Relaxed point defects in Ba4ZrO6 (R-3c)

Each is one defect in a periodic cell, named by the atoms that it adds and removes. Nearby atoms may have rearranged, and its site needn't be the most stable one. Unless it was free, the lattice is the bulk crystal's, which may come from another functional.

One Ba vacancy (Ba23O36Zr6), loosely relaxed in r2SCAN:
65
Lattice="5.2062 9.0174 0 10.4124 0 0 0 0 -12.9262" pbc="T T T"
Zr 0.011 0.007 -12.71
O 9.386 4.594 -11.962
O 9.736 7.576 -11.958
Ba 5.181 3.011 -11.866
O 12.152 5.787 -11.931
O 9.284 1.401 -11.756
Ba 11.856 2.996 -11.776
Ba 7.095 6.274 -11.807
Ba 12.301 8.77 -11.763
O 1.782 0.264 -11.719
O 4.561 7.349 -11.749
Zr 10.405 6.001 -10.701
O 6.17 1.602 -9.86
O 5.967 4.589 -9.893
O 3.495 2.885 -9.841
Ba 8.618 3.017 -9.797
Ba 3.467 5.999 -9.783
Ba 3.506 0.023 -9.681
O 8.698 6.265 -9.49
O 11.497 7.337 -9.457
O 10.996 4.321 -9.43
Zr 5.244 3.051 -8.659
O 9.495 0.688 -8.194
O 14.586 8.187 -8.127
Ba 2.005 2.856 -7.572
Ba 6.786 6.004 -7.614
Ba 6.949 0.242 -7.536
Ba 10.404 5.997 -7.503
O 7.073 8.758 -7.535
O 7.029 3.159 -7.407
O 4.241 4.579 -7.421
O 4.471 1.555 -7.324
Zr 5.364 8.974 -6.441
O 11.48 4.636 -5.525
O 8.679 5.763 -5.506
O 11.07 7.616 -5.511
Ba 5.252 3.146 -5.408
O 8.727 0.16 -5.31
O 0.926 1.486 -5.346
Ba 8.945 2.999 -5.251
Ba 13.701 6.3 -5.269
O 5.823 7.359 -5.296
Ba 8.631 8.835 -5.338
Zr 10.395 6.008 -4.268
O 4.158 1.673 -3.461
O 6.948 2.791 -3.419
O 4.538 4.657 -3.388
Ba 6.658 0.006 -3.172
Ba 12.301 3.276 -3.179
Ba 7.083 5.799 -3.162
Ba 10.395 0.03 -3.122
O 9.722 4.411 -3.04
O 12.139 6.203 -3.044
O 9.391 7.405 -3.026
Zr 5.207 3.019 -2.159
O 6.274 7.642 -1.255
O 13.879 8.792 -1.256
O 11.098 1.622 -1.235
Ba 8.547 2.728 -1.059
Ba 3.782 6.054 -1.054
Ba 3.298 0.254 -1.048
Ba 10.438 5.997 -1.014
O 5.873 1.418 -0.931
O 3.49 3.215 -0.937
O 6.255 4.393 -0.921

One Ba vacancy (Ba23O36Zr6, charge +2), loosely relaxed in r2SCAN:
65
Lattice="5.2062 9.0174 0 10.4124 0 0 0 0 -12.9262" pbc="T T T"
Zr 10.278 0.125 -12.919
O 9.506 4.622 -12.025
O 9.67 7.636 -11.957
O 9.204 1.47 -11.859
Ba 5.173 2.999 -11.903
O 12.272 5.898 -11.911
Ba 7.172 6.149 -11.878
Ba 11.882 3.152 -11.789
Ba 12.191 8.865 -11.746
O 5.069 7.725 -11.249
O 6.315 8.599 -11.215
Zr 10.423 6.046 -10.691
O 6.201 1.628 -9.883
O 3.459 2.758 -9.915
O 5.884 4.6 -9.946
Ba 8.641 3.01 -9.807
Ba 3.493 6.045 -9.71
Ba 8.694 8.999 -9.593
O 11.057 4.375 -9.48
O 8.712 6.191 -9.519
O 11.449 7.398 -9.457
Zr 5.226 3.034 -8.707
O 9.484 0.637 -8.205
O 14.547 8.145 -8.066
Ba 6.769 5.989 -7.66
Ba 2 2.868 -7.603
Ba 6.935 0.261 -7.522
O 4.176 4.564 -7.483
Ba 10.402 5.988 -7.498
O 7.077 8.713 -7.533
O 4.451 1.536 -7.372
O 6.985 3.179 -7.448
Zr 5.381 8.973 -6.464
Ba 5.215 3.147 -5.451
O 11.471 4.638 -5.517
O 8.688 5.764 -5.493
O 11.075 7.613 -5.508
O 0.937 1.484 -5.36
Ba 8.638 8.818 -5.36
O 8.741 0.182 -5.269
Ba 8.937 3.015 -5.292
Ba 13.692 6.317 -5.33
O 5.824 7.384 -5.258
Zr 10.405 6.008 -4.271
O 4.149 1.643 -3.462
O 6.938 2.816 -3.45
O 4.504 4.643 -3.411
Ba 6.676 0.016 -3.241
Ba 10.422 0.045 -3.228
Ba 1.91 3.305 -3.242
Ba 7.082 5.797 -3.228
O 12.18 6.228 -3.067
O 9.766 4.413 -3.011
O 9.377 7.413 -3.014
Zr 5.203 3 -2.201
Ba 3.343 0.227 -1.176
Ba 3.819 5.998 -1.162
O 6.173 7.651 -1.193
O 13.878 8.729 -1.19
O 11.218 1.543 -1.102
Ba 8.515 2.878 -1.105
O 5.845 1.395 -0.972
O 3.478 3.235 -0.962
O 6.256 4.386 -0.962
Ba 10.533 6.082 -1.021
